Relaxed structures from a DFT study of Al(C2H5)3 adsorbed on Al-terminated θ-CuAl2(001) precovered with 1.1 dmap per nm²

They can include metastable forms and reference structures, such as a clean host or a free molecule. Learned potentials proposed many of the starting structures, and made any amorphous part.

A slab (Al81C16Cu30H39N2O2), relaxed in rev-vdW-DF2 with the first 60 atoms held:
170
Lattice="13.5152 0 0 0 13.5152 0 0 0 27.5" pbc="T T F"
Al 2.275 0.068 6
Al 5.474 0.428 6
Al 13.447 2.275 6
Al 3.131 2.635 6
Al 7.681 2.771 6
Al 10.88 3.131 6
Al 5.338 4.978 6
Al 8.537 5.338 6
Al 13.087 5.474 6
Al 2.771 5.834 6
Al 10.744 7.681 6
Al 0.428 8.041 6
Al 4.978 8.177 6
Al 8.177 8.537 6
Al 2.635 10.384 6
Al 5.834 10.744 6
Al 10.384 10.88 6
Al 0.068 11.24 6
Al 8.041 13.087 6
Al 11.24 13.447 6
Cu 0 0 7.218
Cu 9.461 1.352 7.218
Cu 5.406 2.703 7.218
Cu 1.352 4.055 7.218
Cu 10.812 5.406 7.218
Cu 6.758 6.758 7.218
Cu 2.703 8.109 7.218
Cu 12.164 9.461 7.218
Cu 8.109 10.812 7.218
Cu 4.055 12.164 7.218
Al 3.987 0.924 8.435
Al 7.186 1.284 8.435
Al 11.736 1.419 8.435
Al 1.419 1.779 8.435
Al 9.393 3.627 8.435
Al 12.591 3.987 8.435
Al 3.627 4.122 8.435
Al 6.826 4.482 8.435
Al 1.284 6.33 8.435
Al 4.482 6.69 8.435
Al 9.033 6.826 8.435
Al 12.232 7.186 8.435
Al 6.69 9.033 8.435
Al 9.889 9.393 8.435
Al 0.924 9.529 8.435
Al 4.122 9.889 8.435
Al 12.096 11.736 8.435
Al 1.779 12.096 8.435
Al 6.33 12.232 8.435
Al 9.529 12.591 8.435
Cu 0 0 9.653
Cu 9.461 1.352 9.653
Cu 5.406 2.703 9.653
Cu 1.352 4.055 9.653
Cu 10.812 5.406 9.653
Cu 6.758 6.758 9.653
Cu 2.703 8.109 9.653
Cu 12.164 9.461 9.653
Cu 8.109 10.812 9.653
Cu 4.055 12.164 9.653
Al 2.29 0.105 10.766
Al 13.452 2.25 10.814
Al 7.682 2.773 10.798
Al 10.911 3.099 10.801
Al 5.303 4.968 10.802
Al 8.513 5.301 10.766
Al 13.128 5.533 10.758
Al 2.783 5.814 10.786
Al 10.716 7.685 10.784
Al 0.452 8.044 10.825
Al 4.988 8.163 10.842
Al 8.138 8.531 10.822
Al 2.58 10.415 10.752
Al 5.832 10.712 10.796
Al 10.392 10.92 10.776
Al 0.073 11.254 10.812
Al 7.981 13.118 10.753
Al 11.258 13.496 10.83
Al 5.428 0.454 10.879
Al 3.146 2.648 10.854
Cu 5.4 2.689 12.131
Cu 1.36 4.017 12.111
Cu 10.849 5.372 12.102
Cu 2.728 8.099 12.127
Cu 12.199 9.432 12.114
Cu 13.467 0.033 12.175
Cu 9.524 1.369 12.158
Cu 6.729 6.789 12.165
Cu 8.068 10.718 12.155
Cu 4.087 12.235 12.173
Al 12.588 3.859 12.868
Al 4.219 9.895 12.873
Al 1.64 1.659 13.002
Al 9.258 3.684 13.013
Al 4.383 6.411 13.007
Al 9.079 6.792 12.989
Al 12.347 7.129 13.049
Al 9.928 9.291 13.005
Al 12.012 11.691 13.025
Al 6.441 12.353 12.995
Al 9.505 12.538 12.966
Al 7.241 1.325 13.098
Al 6.792 4.492 13.087
Al 1.321 6.282 13.125
Al 0.983 9.615 13.076
Al 1.793 12.113 13.059
Al 3.51 3.864 13.379
Al 4.158 0.967 13.548
Al 11.566 0.97 13.548
Al 7.11 8.834 13.534
O 12.134 2.691 14.236
O 5.396 9.42 14.233
H 5.423 13.492 15.336
H 12.662 5.063 15.549
H 3.196 12.345 15.485
H 6.128 4.375 15.644
H 3.028 9.945 15.55
C 4.528 0.551 15.652
N 11.454 0.602 15.729
Al 4.068 2.819 15.726
C 12.277 2.926 15.655
H 10.938 4.632 15.738
H 3.444 8.219 15.729
N 7.476 8.679 15.722
C 5.163 9.542 15.652
H 0.072 0.536 15.764
H 7.829 6.591 15.824
H 9.3 7.609 15.79
H 9.148 9.962 15.773
H 7.586 10.808 15.797
H 10.428 12.273 15.795
H 12.782 12.47 15.763
H 9.377 0.203 15.859
H 13.322 2.695 15.933
H 5.411 10.581 15.947
H 7.3 2.15 16.025
C 11.964 4.363 16.035
C 3.724 9.241 16.032
H 10.281 2.296 16.118
H 5.761 7.531 16.083
C 8.28 7.526 16.188
C 8.127 9.931 16.178
C 3.463 13.121 16.222
C 10.327 13.286 16.207
C 12.73 13.493 16.163
C 11.313 1.958 16.314
H 1.682 4.707 16.34
C 6.116 8.554 16.299
C 5.771 3.667 16.422
H 2.535 0.137 16.48
H 4.978 1.118 16.498
H 1.747 2.184 16.729
C 6.947 2.784 16.859
C 2.575 2.836 17.064
H 12.072 4.488 17.124
H 3.599 9.339 17.122
H 3.813 12.605 17.135
H 7.819 3.37 17.205
C 2.051 4.265 17.282
H 5.457 4.314 17.267
H 8.312 7.511 17.293
H 8.163 9.962 17.283
H 10.332 13.244 17.312
H 12.785 13.465 17.267
H 11.472 1.923 17.409
H 6.149 8.692 17.396
H 2.847 4.935 17.649
H 6.669 2.106 17.684
H 2.922 2.41 18.025
H 1.226 4.32 18.015

A slab (Al81C16Cu30H39N2O2), relaxed in rev-vdW-DF2 with the first 60 atoms held:
170
Lattice="13.5152 0 0 0 13.5152 0 0 0 27.5" pbc="T T F"
Al 2.275 0.068 6
Al 5.474 0.428 6
Al 13.447 2.275 6
Al 3.131 2.635 6
Al 7.681 2.771 6
Al 10.88 3.131 6
Al 5.338 4.978 6
Al 8.537 5.338 6
Al 13.087 5.474 6
Al 2.771 5.834 6
Al 10.744 7.681 6
Al 0.428 8.041 6
Al 4.978 8.177 6
Al 8.177 8.537 6
Al 2.635 10.384 6
Al 5.834 10.744 6
Al 10.384 10.88 6
Al 0.068 11.24 6
Al 8.041 13.087 6
Al 11.24 13.447 6
Cu 0 0 7.218
Cu 9.461 1.352 7.218
Cu 5.406 2.703 7.218
Cu 1.352 4.055 7.218
Cu 10.812 5.406 7.218
Cu 6.758 6.758 7.218
Cu 2.703 8.109 7.218
Cu 12.164 9.461 7.218
Cu 8.109 10.812 7.218
Cu 4.055 12.164 7.218
Al 3.987 0.924 8.435
Al 7.186 1.284 8.435
Al 11.736 1.419 8.435
Al 1.419 1.779 8.435
Al 9.393 3.627 8.435
Al 12.591 3.987 8.435
Al 3.627 4.122 8.435
Al 6.826 4.482 8.435
Al 1.284 6.33 8.435
Al 4.482 6.69 8.435
Al 9.033 6.826 8.435
Al 12.232 7.186 8.435
Al 6.69 9.033 8.435
Al 9.889 9.393 8.435
Al 0.924 9.529 8.435
Al 4.122 9.889 8.435
Al 12.096 11.736 8.435
Al 1.779 12.096 8.435
Al 6.33 12.232 8.435
Al 9.529 12.591 8.435
Cu 0 0 9.653
Cu 9.461 1.352 9.653
Cu 5.406 2.703 9.653
Cu 1.352 4.055 9.653
Cu 10.812 5.406 9.653
Cu 6.758 6.758 9.653
Cu 2.703 8.109 9.653
Cu 12.164 9.461 9.653
Cu 8.109 10.812 9.653
Cu 4.055 12.164 9.653
Al 2.299 0.109 10.779
Al 5.526 0.422 10.765
Al 13.438 2.29 10.823
Al 3.152 2.685 10.841
Al 7.696 2.804 10.785
Al 10.901 3.122 10.799
Al 5.324 4.974 10.8
Al 8.525 5.332 10.795
Al 13.097 5.507 10.776
Al 2.78 5.806 10.793
Al 10.689 7.692 10.759
Al 0.423 8.042 10.796
Al 5.016 8.213 10.759
Al 8.117 8.546 10.837
Al 2.582 10.396 10.769
Al 5.859 10.723 10.814
Al 10.393 10.932 10.784
Al 0.075 11.247 10.817
Al 8.055 13.086 10.807
Al 11.239 13.442 10.801
Cu 9.481 1.37 12.105
Cu 10.832 5.404 12.098
Cu 2.713 8.083 12.121
Cu 12.194 9.489 12.099
Cu 4.085 12.091 12.11
Cu -0.001 13.508 12.122
Cu 5.39 2.742 12.151
Cu 1.398 4.045 12.182
Cu 6.729 6.81 12.205
Cu 8.104 10.792 12.166
Al 4.401 6.477 12.868
Al 9.94 9.297 12.937
Al 4.271 9.782 12.891
Al 3.999 0.831 13.002
Al 1.494 1.7 13.02
Al 6.99 4.449 13.013
Al 1.112 6.374 12.985
Al 6.39 12.38 13.016
Al 7.22 1.319 13.062
Al 11.747 1.44 13.075
Al 9.463 3.62 13.139
Al 12.584 3.966 13.053
Al 9.076 6.806 13.06
Al 12.183 7.231 13.098
Al 0.952 9.546 13.107
Al 12.036 11.757 13.083
Al 1.78 12.031 13.058
Al 9.56 12.615 13.089
Al 3.519 3.556 13.588
Al 7.204 8.926 13.551
O 3.877 5.33 14.263
O 5.476 9.439 14.288
H 3.378 7.723 15.4
H 0.245 0.243 15.506
H 8.253 2.088 15.516
H 0.351 4.182 15.54
H 5.492 1.959 15.611
Al 11.611 2.792 15.599
H 5.808 3.705 15.649
H 3.323 10.532 15.626
H 9.242 10.512 15.606
H 4.628 11.746 15.553
C 3.881 5.623 15.675
H 9.81 8.818 15.723
N 7.706 9.053 15.711
C 5.329 9.695 15.705
H 11.176 0.184 15.761
H 3.274 1.091 15.849
N 3.749 3.151 15.751
H 9.39 4.356 15.782
H 1.995 6.691 15.793
H 7.012 11.026 15.838
H 12.087 5.992 15.902
H 4.936 5.77 15.98
C 3.063 6.863 16.006
H 8.302 7.046 15.97
H 6.545 7.29 15.992
C 4.323 10.79 16.01
H 1.888 2.189 16.052
C 5.175 2.908 16.066
C 9.056 9.536 16.076
H 4.984 8.757 16.176
C 6.715 10.033 16.217
C 11.822 0.901 16.301
C 2.946 2.038 16.299
C 9.804 3.448 16.259
C 13.051 4.058 16.276
H 2.192 4.439 16.282
C 7.502 7.716 16.317
C 3.289 4.41 16.376
C 13.226 0.312 16.47
C 8.702 2.406 16.474
C 12.562 5.441 16.732
H 13.213 12.808 16.897
H 9.088 1.492 16.953
H 0.325 0.933 17.143
H 7.878 2.783 17.107
H 13.507 3.522 17.135
H 13.377 6.084 17.113
H 3.17 7.114 17.073
H 4.243 10.923 17.101
H 5.317 2.859 17.161
H 9.134 9.637 17.174
H 11.349 1.005 17.301
H 10.155 3.803 17.254
H 6.728 10.058 17.324
H 3.066 1.991 17.398
H 7.529 7.783 17.42
H 3.541 4.422 17.454
H 11.813 5.362 17.536

A slab (Al81C16Cu30H39N2O2), relaxed in rev-vdW-DF2 with the first 60 atoms held:
170
Lattice="13.5152 0 0 0 13.5152 0 0 0 27.5" pbc="T T F"
Al 2.275 0.068 6
Al 5.474 0.428 6
Al 13.447 2.275 6
Al 3.131 2.635 6
Al 7.681 2.771 6
Al 10.88 3.131 6
Al 5.338 4.978 6
Al 8.537 5.338 6
Al 13.087 5.474 6
Al 2.771 5.834 6
Al 10.744 7.681 6
Al 0.428 8.041 6
Al 4.978 8.177 6
Al 8.177 8.537 6
Al 2.635 10.384 6
Al 5.834 10.744 6
Al 10.384 10.88 6
Al 0.068 11.24 6
Al 8.041 13.087 6
Al 11.24 13.447 6
Cu 0 0 7.218
Cu 9.461 1.352 7.218
Cu 5.406 2.703 7.218
Cu 1.352 4.055 7.218
Cu 10.812 5.406 7.218
Cu 6.758 6.758 7.218
Cu 2.703 8.109 7.218
Cu 12.164 9.461 7.218
Cu 8.109 10.812 7.218
Cu 4.055 12.164 7.218
Al 3.987 0.924 8.435
Al 7.186 1.284 8.435
Al 11.736 1.419 8.435
Al 1.419 1.779 8.435
Al 9.393 3.627 8.435
Al 12.591 3.987 8.435
Al 3.627 4.122 8.435
Al 6.826 4.482 8.435
Al 1.284 6.33 8.435
Al 4.482 6.69 8.435
Al 9.033 6.826 8.435
Al 12.232 7.186 8.435
Al 6.69 9.033 8.435
Al 9.889 9.393 8.435
Al 0.924 9.529 8.435
Al 4.122 9.889 8.435
Al 12.096 11.736 8.435
Al 1.779 12.096 8.435
Al 6.33 12.232 8.435
Al 9.529 12.591 8.435
Cu 0 0 9.653
Cu 9.461 1.352 9.653
Cu 5.406 2.703 9.653
Cu 1.352 4.055 9.653
Cu 10.812 5.406 9.653
Cu 6.758 6.758 9.653
Cu 2.703 8.109 9.653
Cu 12.164 9.461 9.653
Cu 8.109 10.812 9.653
Cu 4.055 12.164 9.653
Al 7.705 2.817 10.744
Al 2.28 0.091 10.785
Al 5.515 0.415 10.765
Al 13.425 2.294 10.785
Al 3.127 2.664 10.816
Al 10.903 3.122 10.784
Al 5.309 4.978 10.795
Al 8.537 5.353 10.823
Al 13.092 5.483 10.798
Al 2.78 5.807 10.812
Al 10.696 7.697 10.799
Al 0.417 8.021 10.788
Al 5.007 8.236 10.756
Al 8.172 8.546 10.832
Al 2.632 10.368 10.813
Al 5.849 10.742 10.817
Al 10.353 10.879 10.818
Al 0.123 11.205 10.76
Al 8.086 13.063 10.826
Al 11.209 13.413 10.801
Cu 9.479 1.295 12.132
Cu 5.311 2.745 12.144
Cu 10.791 5.413 12.123
Cu 2.696 8.084 12.112
Cu 12.125 9.45 12.111
Cu 4.028 12.13 12.106
Cu 13.47 13.482 12.113
Cu 1.398 4.051 12.16
Cu 6.795 6.735 12.17
Cu 8.127 10.858 12.194
Al 7.117 1.298 12.937
Al 4.464 6.584 12.865
Al 11.959 11.737 12.874
Al 3.918 0.871 13.012
Al 11.787 1.572 13.017
Al 1.418 1.704 12.994
Al 9.411 3.565 13.04
Al 6.932 4.372 12.984
Al 1.154 6.359 13.027
Al 9.787 9.205 13.039
Al 6.284 12.32 13.034
Al 12.62 4.047 13.123
Al 12.224 7.185 13.065
Al 6.623 9.039 13.082
Al 0.904 9.523 13.09
Al 4.144 9.851 13.09
Al 1.733 12.011 13.064
Al 9.005 6.618 13.337
Al 3.445 3.685 13.533
Al 9.087 12.816 13.528
O 4.014 5.407 14.233
O 10.762 12.164 14.229
H 8.461 5.361 14.968
H 4.496 7.787 15.527
H 8.837 1.805 15.646
H 10.933 4.948 15.598
Al 9.733 8.034 15.576
H 12.176 8.931 15.562
H 12.945 11.176 15.574
H 7.203 1.083 15.664
H 4.671 1.669 15.741
N 3.347 3.31 15.727
C 4.157 5.644 15.65
C 9.03 6.035 15.651
C 10.919 11.959 15.65
N 8.783 13.2 15.699
H 2.322 1.461 15.806
H 5.478 3.252 15.767
H 2.788 7.324 15.754
H 6.881 12.3 15.829
H 12.845 12.943 15.814
H 1.271 2.905 15.855
H 5.208 5.424 15.926
H 12.209 7.21 15.867
H 10.474 10.977 15.901
H 8.239 11.154 15.868
C 3.824 7.076 16.031
H 6.714 9.465 16.045
H 10.667 0.52 16.085
C 8.221 1 16.072
H 2.172 4.998 16.122
C 11.671 8.137 16.143
C 12.377 11.979 16.071
C 2.221 2.478 16.208
C 4.62 2.686 16.157
C 7.896 12.134 16.217
C 3.206 4.665 16.313
C 10.115 5.166 16.305
C 10.138 13.089 16.293
H 8.236 6.293 16.378
H 9.713 4.195 16.647
H 6.689 7.806 16.628
C 7.058 8.817 16.87
C 8.58 8.826 17.026
H 3.949 7.212 17.117
H 8.184 1.098 17.173
H 10.566 5.662 17.179
H 12.455 11.816 17.157
H 2.224 2.444 17.313
H 4.67 2.639 17.261
H 8.934 9.822 17.344
H 7.877 12.149 17.323
H 3.368 4.63 17.407
H 10.066 12.956 17.389
C 11.873 8.407 17.645
H 6.522 9.14 17.782
H 8.856 8.164 17.874
H 12.941 8.489 17.915
H 11.387 9.345 17.96
H 11.443 7.608 18.27

A slab (Al81C16Cu30H39N2O2), relaxed in rev-vdW-DF2 with the first 60 atoms held:
170
Lattice="13.5152 0 0 0 13.5152 0 0 0 27.5" pbc="T T F"
Al 2.275 0.068 6
Al 5.474 0.428 6
Al 13.447 2.275 6
Al 3.131 2.635 6
Al 7.681 2.771 6
Al 10.88 3.131 6
Al 5.338 4.978 6
Al 8.537 5.338 6
Al 13.087 5.474 6
Al 2.771 5.834 6
Al 10.744 7.681 6
Al 0.428 8.041 6
Al 4.978 8.177 6
Al 8.177 8.537 6
Al 2.635 10.384 6
Al 5.834 10.744 6
Al 10.384 10.88 6
Al 0.068 11.24 6
Al 8.041 13.087 6
Al 11.24 13.447 6
Cu 0 0 7.218
Cu 9.461 1.352 7.218
Cu 5.406 2.703 7.218
Cu 1.352 4.055 7.218
Cu 10.812 5.406 7.218
Cu 6.758 6.758 7.218
Cu 2.703 8.109 7.218
Cu 12.164 9.461 7.218
Cu 8.109 10.812 7.218
Cu 4.055 12.164 7.218
Al 3.987 0.924 8.435
Al 7.186 1.284 8.435
Al 11.736 1.419 8.435
Al 1.419 1.779 8.435
Al 9.393 3.627 8.435
Al 12.591 3.987 8.435
Al 3.627 4.122 8.435
Al 6.826 4.482 8.435
Al 1.284 6.33 8.435
Al 4.482 6.69 8.435
Al 9.033 6.826 8.435
Al 12.232 7.186 8.435
Al 6.69 9.033 8.435
Al 9.889 9.393 8.435
Al 0.924 9.529 8.435
Al 4.122 9.889 8.435
Al 12.096 11.736 8.435
Al 1.779 12.096 8.435
Al 6.33 12.232 8.435
Al 9.529 12.591 8.435
Cu 0 0 9.653
Cu 9.461 1.352 9.653
Cu 5.406 2.703 9.653
Cu 1.352 4.055 9.653
Cu 10.812 5.406 9.653
Cu 6.758 6.758 9.653
Cu 2.703 8.109 9.653
Cu 12.164 9.461 9.653
Cu 8.109 10.812 9.653
Cu 4.055 12.164 9.653
Al 2.295 0.092 10.792
Al 5.48 0.424 10.806
Al 13.419 2.269 10.802
Al 3.127 2.621 10.799
Al 7.687 2.79 10.799
Al 10.885 3.107 10.812
Al 5.306 4.987 10.794
Al 8.521 5.331 10.804
Al 13.108 5.531 10.753
Al 2.769 5.833 10.816
Al 10.738 7.667 10.809
Al 0.442 8.034 10.809
Al 4.96 8.197 10.805
Al 8.239 8.509 10.753
Al 2.685 10.366 10.834
Al 5.803 10.733 10.809
Al 10.398 10.923 10.774
Al 0.118 11.229 10.768
Al 8.014 13.117 10.786
Al 11.252 13.494 10.829
Cu 5.406 2.707 12.095
Cu 1.337 4.029 12.122
Cu 10.796 5.387 12.118
Cu 6.733 6.766 12.117
Cu 12.136 9.428 12.099
Cu 8.079 10.803 12.103
Cu 13.462 0.053 12.164
Cu 9.506 1.363 12.171
Cu 2.731 8.141 12.184
Cu 4.07 12.12 12.173
Al 12.55 3.875 12.869
Al 6.576 9.06 12.857
Al 1.573 1.721 13.027
Al 9.224 3.681 13.024
Al 4.424 6.53 13.031
Al 0.871 9.597 13.027
Al 12.042 11.687 13.005
Al 1.723 12.089 12.986
Al 6.391 12.394 13.025
Al 9.543 12.529 12.994
Al 4.058 0.909 13.141
Al 7.206 1.362 13.136
Al 3.602 4.056 13.136
Al 6.751 4.512 13.134
Al 1.231 6.32 13.072
Al 9.021 6.843 13.104
Al 12.27 7.145 13.069
Al 9.848 9.33 13.053
Al 11.568 0.966 13.541
Al 3.686 10.049 13.525
O 12.109 2.696 14.24
O 5.409 9.495 14.233
H 12.527 5.086 15.536
H 7.744 8.832 15.547
C 5.615 9.262 15.64
N 11.509 0.579 15.735
C 12.25 2.934 15.656
H 3.203 7.974 15.664
H 1.639 8.804 15.697
N 3.301 10.105 15.734
H 12.888 12.501 15.711
H 0.128 0.593 15.759
H 10.832 4.576 15.751
H 7.35 10.553 15.814
H 1.468 11.144 15.813
H 10.546 12.212 15.813
H 9.45 0.106 15.894
H 13.308 2.75 15.928
H 12.708 7.644 15.874
H 5.359 8.205 15.853
H 2.919 12.179 15.918
C 11.873 4.355 16.037
H 11.117 9.606 16.001
H 10.287 2.229 16.143
H 1.249 5.479 16.093
C 2.663 8.822 16.106
C 7.053 9.521 16.059
C 12.807 13.508 16.145
C 2.477 11.224 16.239
H 5.003 11.239 16.185
C 10.419 13.221 16.227
C 11.333 1.926 16.325
H 12.769 10.137 16.339
C 4.652 10.205 16.337
C 11.951 9.501 16.719
H 2.814 5.887 16.798
C 12.403 8.04 16.865
C 1.868 5.359 16.998
H 2.121 4.287 17.071
H 11.985 4.491 17.124
H 11.537 7.407 17.148
H 7.16 9.362 17.143
H 2.65 8.717 17.21
H 12.867 13.443 17.248
H 2.424 11.19 17.344
H 10.443 13.176 17.331
H 11.507 1.895 17.418
H 4.605 10.001 17.423
H 11.623 9.932 17.679
Al 0.34 7.687 18.155
C 1.175 5.893 18.267
H 0.353 5.203 18.545
H 0.781 10.087 18.924
H 1.878 5.852 19.118
C 0.818 9.114 19.449
H 3.01 8.939 19.526
C 2.144 8.966 20.21
H 13.498 9.172 20.176
H 2.177 8.029 20.787
H 2.324 9.79 20.919

A slab (Al81C16Cu30H39N2O2), relaxed in rev-vdW-DF2 with the first 60 atoms held:
170
Lattice="13.5152 0 0 0 13.5152 0 0 0 32.5" pbc="T T F"
Al 2.275 0.068 6
Al 5.474 0.428 6
Al 13.447 2.275 6
Al 3.131 2.635 6
Al 7.681 2.771 6
Al 10.88 3.131 6
Al 5.338 4.978 6
Al 8.537 5.338 6
Al 13.087 5.474 6
Al 2.771 5.834 6
Al 10.744 7.681 6
Al 0.428 8.041 6
Al 4.978 8.177 6
Al 8.177 8.537 6
Al 2.635 10.384 6
Al 5.834 10.744 6
Al 10.384 10.88 6
Al 0.068 11.24 6
Al 8.041 13.087 6
Al 11.24 13.447 6
Cu 0 0 7.218
Cu 9.461 1.352 7.218
Cu 5.406 2.703 7.218
Cu 1.352 4.055 7.218
Cu 10.812 5.406 7.218
Cu 6.758 6.758 7.218
Cu 2.703 8.109 7.218
Cu 12.164 9.461 7.218
Cu 8.109 10.812 7.218
Cu 4.055 12.164 7.218
Al 3.987 0.924 8.435
Al 7.186 1.284 8.435
Al 11.736 1.419 8.435
Al 1.419 1.779 8.435
Al 9.393 3.627 8.435
Al 12.591 3.987 8.435
Al 3.627 4.122 8.435
Al 6.826 4.482 8.435
Al 1.284 6.33 8.435
Al 4.482 6.69 8.435
Al 9.033 6.826 8.435
Al 12.232 7.186 8.435
Al 6.69 9.033 8.435
Al 9.889 9.393 8.435
Al 0.924 9.529 8.435
Al 4.122 9.889 8.435
Al 12.096 11.736 8.435
Al 1.779 12.096 8.435
Al 6.33 12.232 8.435
Al 9.529 12.591 8.435
Cu 0 0 9.653
Cu 9.461 1.352 9.653
Cu 5.406 2.703 9.653
Cu 1.352 4.055 9.653
Cu 10.812 5.406 9.653
Cu 6.758 6.758 9.653
Cu 2.703 8.109 9.653
Cu 12.164 9.461 9.653
Cu 8.109 10.812 9.653
Cu 4.055 12.164 9.653
Al 2.296 0.093 10.788
Al 5.477 0.424 10.806
Al 13.421 2.267 10.801
Al 3.128 2.626 10.8
Al 7.689 2.791 10.8
Al 10.885 3.107 10.811
Al 5.308 4.987 10.793
Al 8.525 5.332 10.804
Al 13.109 5.534 10.758
Al 2.768 5.833 10.817
Al 10.744 7.666 10.815
Al 0.442 8.036 10.813
Al 4.958 8.196 10.801
Al 8.24 8.508 10.758
Al 2.688 10.365 10.835
Al 5.802 10.734 10.807
Al 10.396 10.92 10.776
Al 0.116 11.229 10.769
Al 8.011 13.116 10.784
Al 11.25 13.492 10.825
Cu 5.406 2.71 12.095
Cu 1.338 4.031 12.122
Cu 10.804 5.389 12.12
Cu 6.735 6.766 12.118
Cu 12.137 9.43 12.101
Cu 8.076 10.798 12.106
Cu 13.457 0.054 12.167
Cu 9.503 1.367 12.17
Cu 2.731 8.142 12.183
Cu 4.069 12.119 12.175
Al 12.549 3.872 12.863
Al 6.556 9.061 12.852
Al 1.58 1.718 13.021
Al 9.231 3.685 13.031
Al 4.424 6.531 13.027
Al 0.871 9.596 13.03
Al 12.033 11.691 13.005
Al 1.718 12.087 12.976
Al 6.391 12.392 13.025
Al 9.536 12.531 12.989
Al 4.066 0.909 13.141
Al 7.203 1.362 13.133
Al 3.601 4.057 13.14
Al 6.756 4.511 13.13
Al 1.246 6.319 13.086
Al 9.027 6.836 13.102
Al 12.278 7.149 13.086
Al 9.849 9.327 13.06
Al 11.557 0.974 13.536
Al 3.666 10.052 13.537
O 12.132 2.69 14.236
O 5.388 9.488 14.23
H 7.695 8.74 15.54
C 12.392 2.871 15.642
H 12.915 4.978 15.559
C 5.582 9.239 15.636
N 11.457 0.591 15.735
H 1.58 8.912 15.741
N 3.293 10.149 15.737
H 12.667 12.378 15.73
H 0.065 0.386 15.765
H 13.439 2.564 15.838
H 11.183 4.66 15.849
H 3.114 8.023 15.782
H 5.288 8.19 15.842
H 7.356 10.47 15.82
H 1.504 11.265 15.805
H 10.319 12.326 15.805
H 9.359 0.317 15.863
H 2.998 12.245 15.855
C 12.204 4.314 16.075
C 7.026 9.446 16.057
H 10.396 2.34 16.193
C 2.595 8.912 16.164
H 5.034 11.232 16.178
C 2.523 11.319 16.212
C 10.281 13.345 16.213
C 12.688 13.393 16.154
C 11.415 1.944 16.34
C 4.649 10.21 16.334
H 7.128 9.275 17.14
H 12.382 4.405 17.158
H 2.537 8.87 17.267
H 2.485 11.323 17.317
H 10.283 13.304 17.318
H 12.735 13.335 17.257
H 11.619 1.886 17.426
H 4.6 10.011 17.421
H 0.786 12.337 18.784
H 11.897 12.483 19.577
H 12.715 0.482 19.868
C 0.533 12.27 19.855
H 0.532 11.201 20.12
C 12.704 12.937 20.186
H 1.363 12.734 20.409
H 9.41 0.371 20.663
H 10.379 1.815 20.973
C 9.734 1.064 21.455
H 8.834 1.591 21.809
Al 12.109 12.872 22.072
C 10.469 0.328 22.588
H 13.152 10.773 23.035
H 9.785 13.128 23.082
H 0.672 12.137 23.348
H 10.733 1.04 23.393
C 13.129 11.82 23.394
C 12.626 11.865 24.846
H 11.585 11.518 24.927
H 12.65 12.888 25.252
H 13.23 11.236 25.52
